Relaxed structures from a DFT study of ZrCl4 adsorbed on bare Ti(0001)

They can include metastable forms and reference structures, such as a clean host or a free molecule. Learned potentials proposed many of the starting structures, and made any amorphous part.

A slab (Cl4Ti64Zr, net moment 4.5 μB), relaxed in r2SCAN+rVV10 with the first 32 atoms held:
69
Lattice="11.7103 0 0 -5.8552 10.1414 0 0 0 28" pbc="T T F"
Ti 0 1.69 5
Ti 2.928 1.69 5
Ti 5.855 1.69 5
Ti 8.783 1.69 5
Ti -1.464 4.226 5
Ti 1.464 4.226 5
Ti 4.391 4.226 5
Ti 7.319 4.226 5
Ti -2.928 6.761 5
Ti 0 6.761 5
Ti 2.928 6.761 5
Ti 5.855 6.761 5
Ti -4.391 9.296 5
Ti -1.464 9.296 5
Ti 1.464 9.296 5
Ti 4.391 9.296 5
Ti 1.464 0.845 7.313
Ti 4.391 0.845 7.313
Ti 7.319 0.845 7.313
Ti 10.246 0.845 7.313
Ti 0 3.381 7.313
Ti 2.928 3.381 7.313
Ti 5.855 3.381 7.313
Ti 8.783 3.381 7.313
Ti -1.464 5.916 7.313
Ti 1.464 5.916 7.313
Ti 4.391 5.916 7.313
Ti 7.319 5.916 7.313
Ti -2.928 8.451 7.313
Ti 0 8.451 7.313
Ti 2.928 8.451 7.313
Ti 5.855 8.451 7.313
Ti 2.754 1.761 9.595
Ti -1.456 9.144 9.628
Ti 6.013 1.774 9.656
Ti 4.428 4.096 9.75
Ti 2.941 6.716 9.725
Ti 5.874 6.771 9.739
Ti 4.437 9.295 9.717
Ti 8.787 1.592 9.752
Ti -0.01 1.683 9.823
Ti -1.444 4.216 9.787
Ti 7.255 4.229 9.802
Ti 1.45 4.288 9.816
Ti -2.959 6.76 9.769
Ti 0.067 6.838 9.793
Ti -4.302 9.34 9.812
Ti 1.359 9.365 9.822
Ti 4.352 0.918 11.434
Ti 10.211 0.802 11.941
Ti 2.993 3.338 11.939
Ti 8.765 3.333 11.908
Ti 4.42 5.846 11.879
Ti -1.424 5.95 11.926
Ti 5.868 8.438 11.943
Ti 2.946 8.452 11.854
Ti 7.326 5.913 11.951
Ti 1.481 6.018 11.974
Ti 1.523 0.819 12.119
Ti 7.193 0.894 12.124
Ti 0.021 3.376 12.061
Ti -2.829 8.519 12.056
Ti -0.098 8.616 12.159
Ti 5.787 3.32 12.272
Zr 4.204 0.911 13.975
Cl 1.765 2.599 13.968
Cl -3.728 9.469 14.211
Cl 0.603 9.799 14.307
Cl 5.448 3.007 14.698

A slab (Cl4Ti64Zr, net moment 5.2 μB), relaxed in r2SCAN+rVV10 with the first 32 atoms held:
69
Lattice="11.7103 0 0 -5.8552 10.1414 0 0 0 28" pbc="T T F"
Ti 0 1.69 5
Ti 2.928 1.69 5
Ti 5.855 1.69 5
Ti 8.783 1.69 5
Ti -1.464 4.226 5
Ti 1.464 4.226 5
Ti 4.391 4.226 5
Ti 7.319 4.226 5
Ti -2.928 6.761 5
Ti 0 6.761 5
Ti 2.928 6.761 5
Ti 5.855 6.761 5
Ti -4.391 9.296 5
Ti -1.464 9.296 5
Ti 1.464 9.296 5
Ti 4.391 9.296 5
Ti 1.464 0.845 7.313
Ti 4.391 0.845 7.313
Ti 7.319 0.845 7.313
Ti 10.246 0.845 7.313
Ti 0 3.381 7.313
Ti 2.928 3.381 7.313
Ti 5.855 3.381 7.313
Ti 8.783 3.381 7.313
Ti -1.464 5.916 7.313
Ti 1.464 5.916 7.313
Ti 4.391 5.916 7.313
Ti 7.319 5.916 7.313
Ti -2.928 8.451 7.313
Ti 0 8.451 7.313
Ti 2.928 8.451 7.313
Ti 5.855 8.451 7.313
Ti 2.785 1.773 9.578
Ti 8.798 1.603 9.73
Ti 5.985 1.783 9.663
Ti 2.952 6.731 9.74
Ti -1.455 9.132 9.664
Ti -0.014 1.693 9.789
Ti 4.451 4.133 9.778
Ti -1.444 4.209 9.77
Ti 7.25 4.217 9.795
Ti 1.463 4.276 9.815
Ti -2.949 6.745 9.787
Ti 0.05 6.821 9.81
Ti 5.874 6.801 9.751
Ti -4.278 9.323 9.801
Ti 1.365 9.33 9.785
Ti 4.458 9.303 9.761
Ti 4.335 0.885 11.478
Ti 10.226 0.851 11.95
Ti 3.011 3.349 11.945
Ti 8.754 3.335 11.886
Ti -1.42 5.895 11.925
Ti 4.433 5.875 11.911
Ti 7.304 5.867 11.946
Ti 2.933 8.481 11.886
Ti 1.529 0.86 12.008
Ti 7.247 0.887 11.974
Ti 0.03 3.381 12.036
Ti 1.499 6.003 11.981
Ti 5.925 8.464 12.022
Ti -2.841 8.434 12.135
Ti -0.039 8.589 12.149
Ti 5.787 3.28 12.321
Zr 3.97 0.858 14.012
Cl 1.834 2.546 13.996
Cl -4.3 9.407 13.995
Cl -1.178 8.552 14.367
Cl 5.576 2.657 14.735

A slab (Cl4Ti64Zr, net moment 7 μB), relaxed in r2SCAN+rVV10 with the first 32 atoms held:
69
Lattice="11.7103 0 0 -5.8552 10.1414 0 0 0 28" pbc="T T F"
Ti 0 1.69 5
Ti 2.928 1.69 5
Ti 5.855 1.69 5
Ti 8.783 1.69 5
Ti -1.464 4.226 5
Ti 1.464 4.226 5
Ti 4.391 4.226 5
Ti 7.319 4.226 5
Ti -2.928 6.761 5
Ti 0 6.761 5
Ti 2.928 6.761 5
Ti 5.855 6.761 5
Ti -4.391 9.296 5
Ti -1.464 9.296 5
Ti 1.464 9.296 5
Ti 4.391 9.296 5
Ti 1.464 0.845 7.313
Ti 4.391 0.845 7.313
Ti 7.319 0.845 7.313
Ti 10.246 0.845 7.313
Ti 0 3.381 7.313
Ti 2.928 3.381 7.313
Ti 5.855 3.381 7.313
Ti 8.783 3.381 7.313
Ti -1.464 5.916 7.313
Ti 1.464 5.916 7.313
Ti 4.391 5.916 7.313
Ti 7.319 5.916 7.313
Ti -2.928 8.451 7.313
Ti 0 8.451 7.313
Ti 2.928 8.451 7.313
Ti 5.855 8.451 7.313
Ti 7.327 4.058 9.599
Ti 5.744 6.845 9.594
Ti -0.012 1.71 9.723
Ti 2.951 1.75 9.731
Ti 2.918 6.734 9.738
Ti -2.816 6.841 9.675
Ti 5.87 1.655 9.773
Ti 1.499 4.221 9.767
Ti -1.528 4.276 9.753
Ti 4.473 4.252 9.777
Ti 0.012 6.731 9.811
Ti -4.371 9.192 9.846
Ti -1.548 9.284 9.807
Ti 1.456 9.328 9.774
Ti 4.485 9.309 9.784
Ti 8.819 1.663 9.856
Ti 7.292 5.843 11.468
Ti 4.358 0.838 11.89
Ti 1.486 0.869 11.875
Ti -0.023 3.409 11.908
Ti 1.496 5.907 11.935
Ti 2.962 8.461 11.902
Ti 10.351 0.804 11.97
Ti 2.976 3.427 12.026
Ti 5.873 3.385 12.015
Ti 8.788 3.482 12.023
Ti 4.5 5.959 11.974
Ti 0.016 8.495 11.988
Ti 7.319 0.855 12.07
Ti -1.529 5.872 12.065
Ti 5.927 8.26 12.142
Ti -2.993 8.352 12.256
Zr 6.946 5.697 13.916
Cl -1.216 7.538 13.899
Cl 7.403 2.777 13.97
Cl 4.556 4.431 13.98
Cl -4.516 8.216 14.376

A slab (Cl4Ti64Zr, net moment 6.9 μB), relaxed in r2SCAN+rVV10 with the first 32 atoms held:
69
Lattice="11.7103 0 0 -5.8552 10.1414 0 0 0 28" pbc="T T F"
Ti 0 1.69 5
Ti 2.928 1.69 5
Ti 5.855 1.69 5
Ti 8.783 1.69 5
Ti -1.464 4.226 5
Ti 1.464 4.226 5
Ti 4.391 4.226 5
Ti 7.319 4.226 5
Ti -2.928 6.761 5
Ti 0 6.761 5
Ti 2.928 6.761 5
Ti 5.855 6.761 5
Ti -4.391 9.296 5
Ti -1.464 9.296 5
Ti 1.464 9.296 5
Ti 4.391 9.296 5
Ti 1.464 0.845 7.313
Ti 4.391 0.845 7.313
Ti 7.319 0.845 7.313
Ti 10.246 0.845 7.313
Ti 0 3.381 7.313
Ti 2.928 3.381 7.313
Ti 5.855 3.381 7.313
Ti 8.783 3.381 7.313
Ti -1.464 5.916 7.313
Ti 1.464 5.916 7.313
Ti 4.391 5.916 7.313
Ti 7.319 5.916 7.313
Ti -2.928 8.451 7.313
Ti 0 8.451 7.313
Ti 2.928 8.451 7.313
Ti 5.855 8.451 7.313
Ti -0.127 1.747 9.594
Ti 3.076 1.769 9.6
Ti -1.445 4.249 9.738
Ti 2.888 6.713 9.731
Ti -4.404 9.161 9.675
Ti 1.441 9.299 9.723
Ti 8.819 1.605 9.784
Ti 1.482 4.144 9.778
Ti 4.429 4.232 9.774
Ti 7.288 4.219 9.774
Ti 0.022 6.734 9.767
Ti -2.896 6.767 9.811
Ti 5.824 6.841 9.807
Ti -1.539 9.329 9.753
Ti 4.492 9.334 9.846
Ti 5.897 1.674 9.856
Ti 1.513 0.906 11.469
Ti 8.791 3.349 11.902
Ti -1.44 5.895 11.935
Ti 4.382 5.95 11.89
Ti 2.919 8.422 11.875
Ti -0.035 8.459 11.908
Ti 4.307 0.792 12.023
Ti 7.407 0.777 11.97
Ti 0.017 3.267 11.974
Ti 2.933 3.364 12.016
Ti 1.447 5.852 12.027
Ti 7.289 5.882 11.988
Ti 10.448 0.881 12.142
Ti 5.848 3.377 12.07
Ti -2.922 8.532 12.065
Ti 5.908 8.559 12.255
Zr 1.465 1.279 13.917
Cl -4.207 7.428 13.899
Cl 4.231 2.347 13.967
Cl 1.37 3.977 13.982
Cl 5.265 9.946 14.376

A slab (Cl4Ti64Zr, net moment 7.2 μB), relaxed in r2SCAN+rVV10 with the first 32 atoms held:
69
Lattice="11.7103 0 0 -5.8552 10.1414 0 0 0 28" pbc="T T F"
Ti 0 1.69 5
Ti 2.928 1.69 5
Ti 5.855 1.69 5
Ti 8.783 1.69 5
Ti -1.464 4.226 5
Ti 1.464 4.226 5
Ti 4.391 4.226 5
Ti 7.319 4.226 5
Ti -2.928 6.761 5
Ti 0 6.761 5
Ti 2.928 6.761 5
Ti 5.855 6.761 5
Ti -4.391 9.296 5
Ti -1.464 9.296 5
Ti 1.464 9.296 5
Ti 4.391 9.296 5
Ti 1.464 0.845 7.313
Ti 4.391 0.845 7.313
Ti 7.319 0.845 7.313
Ti 10.246 0.845 7.313
Ti 0 3.381 7.313
Ti 2.928 3.381 7.313
Ti 5.855 3.381 7.313
Ti 8.783 3.381 7.313
Ti -1.464 5.916 7.313
Ti 1.464 5.916 7.313
Ti 4.391 5.916 7.313
Ti 7.319 5.916 7.313
Ti -2.928 8.451 7.313
Ti 0 8.451 7.313
Ti 2.928 8.451 7.313
Ti 5.855 8.451 7.313
Ti 2.964 6.589 9.615
Ti 1.329 9.376 9.593
Ti 4.538 9.37 9.615
Ti 7.354 4.177 9.722
Ti -2.879 6.782 9.712
Ti 0.097 6.802 9.723
Ti 8.781 1.603 9.77
Ti -0.038 1.732 9.793
Ti 2.947 1.667 9.807
Ti 5.822 1.703 9.813
Ti -1.449 4.201 9.8
Ti 1.407 4.23 9.764
Ti 4.469 4.28 9.772
Ti 5.768 6.806 9.822
Ti -4.405 9.205 9.808
Ti -1.502 9.305 9.864
Ti 2.887 8.462 11.419
Ti 7.348 5.9 11.85
Ti 1.413 0.819 11.949
Ti 2.943 3.447 11.894
Ti -1.407 5.962 11.89
Ti 10.187 0.727 12.045
Ti 7.339 0.791 11.989
Ti 8.76 3.34 11.981
Ti 0.049 3.395 12.043
Ti 5.873 3.436 11.95
Ti 1.512 6.011 11.996
Ti -2.983 8.367 12.017
Ti 0.073 8.398 11.991
Ti 4.404 0.876 12.126
Ti 5.655 8.452 12.132
Ti 4.286 6.017 12.159
Cl -1.455 2.522 13.816
Cl -3.054 10.096 13.829
Zr 2.782 8.484 13.864
Cl 0.486 9.839 14.066
Cl 4.984 7.239 14.328

A slab (Cl4Ti64Zr, net moment 9.7 μB), relaxed in rev-vdW-DF2 with the first 32 atoms held:
69
Lattice="11.6682 0 0 -5.8341 10.1049 0 0 0 27.8992" pbc="T T F"
Ti 0 1.684 4.982
Ti 2.917 1.684 4.982
Ti 5.834 1.684 4.982
Ti 8.751 1.684 4.982
Ti -1.459 4.211 4.982
Ti 1.459 4.211 4.982
Ti 4.375 4.211 4.982
Ti 7.293 4.211 4.982
Ti -2.917 6.737 4.982
Ti 0 6.737 4.982
Ti 2.917 6.737 4.982
Ti 5.834 6.737 4.982
Ti -4.375 9.262 4.982
Ti -1.459 9.262 4.982
Ti 1.459 9.262 4.982
Ti 4.375 9.262 4.982
Ti 1.459 0.842 7.287
Ti 4.375 0.842 7.287
Ti 7.293 0.842 7.287
Ti 10.209 0.842 7.287
Ti 0 3.369 7.287
Ti 2.918 3.369 7.287
Ti 5.834 3.369 7.287
Ti 8.751 3.369 7.287
Ti -1.459 5.895 7.287
Ti 1.459 5.895 7.287
Ti 4.375 5.895 7.287
Ti 7.293 5.895 7.287
Ti -2.917 8.421 7.287
Ti 0 8.421 7.287
Ti 2.918 8.421 7.287
Ti 5.834 8.421 7.287
Ti 2.754 1.796 9.537
Ti -1.472 9.068 9.531
Ti 5.994 1.746 9.594
Ti 1.402 9.339 9.647
Ti 8.732 1.599 9.687
Ti -0.075 1.671 9.654
Ti 4.382 4.061 9.724
Ti 7.152 4.244 9.684
Ti -1.443 4.266 9.656
Ti 1.586 4.257 9.715
Ti -2.918 6.67 9.693
Ti 2.895 6.79 9.662
Ti 5.886 6.816 9.701
Ti -4.297 9.322 9.727
Ti 4.444 9.276 9.683
Ti 0.038 6.695 9.776
Ti 4.306 0.804 11.348
Ti 8.728 3.37 11.719
Ti 0.06 3.413 11.764
Ti 4.39 5.829 11.752
Ti 2.923 8.502 11.793
Ti 1.506 0.947 11.87
Ti 10.168 0.876 11.853
Ti 1.604 5.85 11.885
Ti 7.283 5.841 11.859
Ti -1.477 5.873 11.941
Ti -2.921 8.377 11.932
Ti 5.876 8.474 11.943
Ti 0.044 8.557 11.867
Ti 7.208 0.811 12.142
Ti 5.776 3.196 12.053
Ti 2.978 3.222 12.277
Zr 4.199 0.505 13.848
Cl -1.274 7.912 13.865
Cl -4.156 9.543 13.884
Cl 6.44 1.833 14.257
Cl 3.144 2.737 14.61

A slab (Cl4Ti64Zr, net moment 2.7 μB), relaxed in vdW-DF2 with the first 32 atoms held:
69
Lattice="11.8977 0 0 -5.9488 10.3037 0 0 0 28.448" pbc="T T F"
Ti 0 1.717 5.08
Ti 2.975 1.717 5.08
Ti 5.949 1.717 5.08
Ti 8.924 1.717 5.08
Ti -1.487 4.294 5.08
Ti 1.487 4.294 5.08
Ti 4.461 4.294 5.08
Ti 7.436 4.294 5.08
Ti -2.975 6.869 5.08
Ti 0 6.869 5.08
Ti 2.975 6.869 5.08
Ti 5.949 6.869 5.08
Ti -4.461 9.445 5.08
Ti -1.487 9.445 5.08
Ti 1.487 9.445 5.08
Ti 4.461 9.445 5.08
Ti 1.487 0.859 7.43
Ti 4.461 0.859 7.43
Ti 7.436 0.859 7.43
Ti 10.41 0.859 7.43
Ti 0 3.435 7.43
Ti 2.975 3.435 7.43
Ti 5.949 3.435 7.43
Ti 8.924 3.435 7.43
Ti -1.487 6.011 7.43
Ti 1.487 6.011 7.43
Ti 4.461 6.011 7.43
Ti 7.436 6.011 7.43
Ti -2.975 8.586 7.43
Ti 0 8.586 7.43
Ti 2.975 8.586 7.43
Ti 5.949 8.586 7.43
Ti -1.512 9.263 9.749
Ti 2.837 1.817 9.758
Ti 6.107 1.77 9.779
Ti 7.357 4.349 9.822
Ti 2.958 6.914 9.848
Ti 8.889 1.628 9.888
Ti -0.069 1.689 9.856
Ti 4.439 4.163 9.907
Ti -1.466 4.317 9.866
Ti 1.597 4.311 9.898
Ti -2.971 6.836 9.896
Ti 5.989 6.901 9.874
Ti 4.521 9.45 9.851
Ti -4.376 9.489 9.932
Ti 1.417 9.527 9.853
Ti 0.053 6.84 9.974
Ti 4.456 0.846 11.666
Ti 8.867 3.404 11.974
Ti 0.097 3.456 12.019
Ti 4.459 5.963 11.995
Ti 2.949 8.692 12.005
Ti 10.324 0.867 12.075
Ti 1.551 0.969 12.114
Ti 5.965 3.335 12.078
Ti 1.645 5.93 12.108
Ti -1.495 5.965 12.148
Ti 7.446 5.973 12.081
Ti 5.95 8.593 12.111
Ti 0.025 8.744 12.105
Ti -2.983 8.559 12.207
Ti 7.328 0.852 12.587
Ti 3.064 3.3 12.573
Cl -1.261 8.052 14.232
Zr 4.274 0.511 14.279
Cl -4.224 9.814 14.271
Cl 6.747 0.939 14.997
Cl 3.364 2.844 14.991

A slab (Cl4Ti64Zr, net moment 9.4 μB), relaxed in rev-vdW-DF2 with the first 32 atoms held:
69
Lattice="11.6682 0 0 -5.8341 10.1049 0 0 0 27.8992" pbc="T T F"
Ti 0 1.684 4.982
Ti 2.917 1.684 4.982
Ti 5.834 1.684 4.982
Ti 8.751 1.684 4.982
Ti -1.459 4.211 4.982
Ti 1.459 4.211 4.982
Ti 4.375 4.211 4.982
Ti 7.293 4.211 4.982
Ti -2.917 6.737 4.982
Ti 0 6.737 4.982
Ti 2.917 6.737 4.982
Ti 5.834 6.737 4.982
Ti -4.375 9.262 4.982
Ti -1.459 9.262 4.982
Ti 1.459 9.262 4.982
Ti 4.375 9.262 4.982
Ti 1.459 0.842 7.287
Ti 4.375 0.842 7.287
Ti 7.293 0.842 7.287
Ti 10.209 0.842 7.287
Ti 0 3.369 7.287
Ti 2.918 3.369 7.287
Ti 5.834 3.369 7.287
Ti 8.751 3.369 7.287
Ti -1.459 5.895 7.287
Ti 1.459 5.895 7.287
Ti 4.375 5.895 7.287
Ti 7.293 5.895 7.287
Ti -2.917 8.421 7.287
Ti 0 8.421 7.287
Ti 2.918 8.421 7.287
Ti 5.834 8.421 7.287
Ti 2.923 6.537 9.497
Ti 4.513 9.349 9.505
Ti 5.956 1.76 9.629
Ti 7.238 4.287 9.639
Ti 1.292 9.37 9.608
Ti -0.058 1.728 9.711
Ti 2.867 1.692 9.704
Ti 4.401 4.137 9.682
Ti -1.441 4.176 9.711
Ti 1.364 4.207 9.69
Ti -3.012 6.722 9.667
Ti 0.107 6.805 9.709
Ti 5.774 6.765 9.73
Ti -1.45 9.128 9.734
Ti -4.295 9.288 9.72
Ti 8.731 1.575 9.753
Ti 2.944 8.379 11.32
Ti 4.493 0.835 11.714
Ti 5.866 3.299 11.844
Ti 8.626 3.407 11.817
Ti -1.472 5.968 11.775
Ti 10.16 0.657 11.941
Ti 1.386 0.873 11.89
Ti 2.874 3.439 11.852
Ti 4.282 5.907 11.877
Ti 7.242 5.891 11.941
Ti 1.585 5.99 11.911
Ti -2.885 8.323 11.902
Ti 5.751 8.473 11.87
Ti 0.009 3.38 11.95
Ti 7.221 0.701 12.139
Ti 0.148 8.396 12.147
Cl 3.014 0.052 13.592
Cl 10.034 2.501 13.651
Zr 3.17 8.231 13.764
Cl 5.479 6.931 13.889
Cl 0.983 9.494 14.31

A slab (Cl4Ti64Zr, net moment 2.6 μB), relaxed in vdW-DF2 with the first 32 atoms held:
69
Lattice="11.8977 0 0 -5.9488 10.3037 0 0 0 28.448" pbc="T T F"
Ti 0 1.717 5.08
Ti 2.975 1.717 5.08
Ti 5.949 1.717 5.08
Ti 8.924 1.717 5.08
Ti -1.487 4.294 5.08
Ti 1.487 4.294 5.08
Ti 4.461 4.294 5.08
Ti 7.436 4.294 5.08
Ti -2.975 6.869 5.08
Ti 0 6.869 5.08
Ti 2.975 6.869 5.08
Ti 5.949 6.869 5.08
Ti -4.461 9.445 5.08
Ti -1.487 9.445 5.08
Ti 1.487 9.445 5.08
Ti 4.461 9.445 5.08
Ti 1.487 0.859 7.43
Ti 4.461 0.859 7.43
Ti 7.436 0.859 7.43
Ti 10.41 0.859 7.43
Ti 0 3.435 7.43
Ti 2.975 3.435 7.43
Ti 5.949 3.435 7.43
Ti 8.924 3.435 7.43
Ti -1.487 6.011 7.43
Ti 1.487 6.011 7.43
Ti 4.461 6.011 7.43
Ti 7.436 6.011 7.43
Ti -2.975 8.586 7.43
Ti 0 8.586 7.43
Ti 2.975 8.586 7.43
Ti 5.949 8.586 7.43
Ti 3.005 6.673 9.707
Ti 4.608 9.52 9.713
Ti 6.03 1.781 9.822
Ti 7.416 4.317 9.808
Ti -3.013 6.871 9.821
Ti 1.322 9.552 9.785
Ti 8.903 1.601 9.947
Ti 2.922 1.722 9.902
Ti -0.064 1.764 9.89
Ti -1.481 4.256 9.925
Ti 1.391 4.3 9.857
Ti 4.508 4.269 9.881
Ti 0.121 6.94 9.884
Ti 5.896 6.891 9.941
Ti -1.486 9.344 9.941
Ti -4.399 9.434 9.945
Ti 2.974 8.562 11.579
Ti 4.543 0.885 11.988
Ti -1.458 6.091 12.006
Ti 1.395 0.881 12.115
Ti 5.982 3.382 12.067
Ti 8.803 3.429 12.081
Ti 2.943 3.533 12.057
Ti 7.488 5.959 12.055
Ti 1.623 6.101 12.144
Ti -2.926 8.463 12.141
Ti 10.363 0.668 12.173
Ti 0.051 3.445 12.172
Ti 4.374 6.054 12.184
Ti 5.824 8.621 12.166
Ti 7.327 0.757 12.322
Ti 0.122 8.546 12.33
Cl 3.006 0.015 13.907
Cl 10.317 2.59 13.963
Zr 3.106 8.434 14.107
Cl 5.415 7.172 14.38
Cl 0.897 9.76 14.603
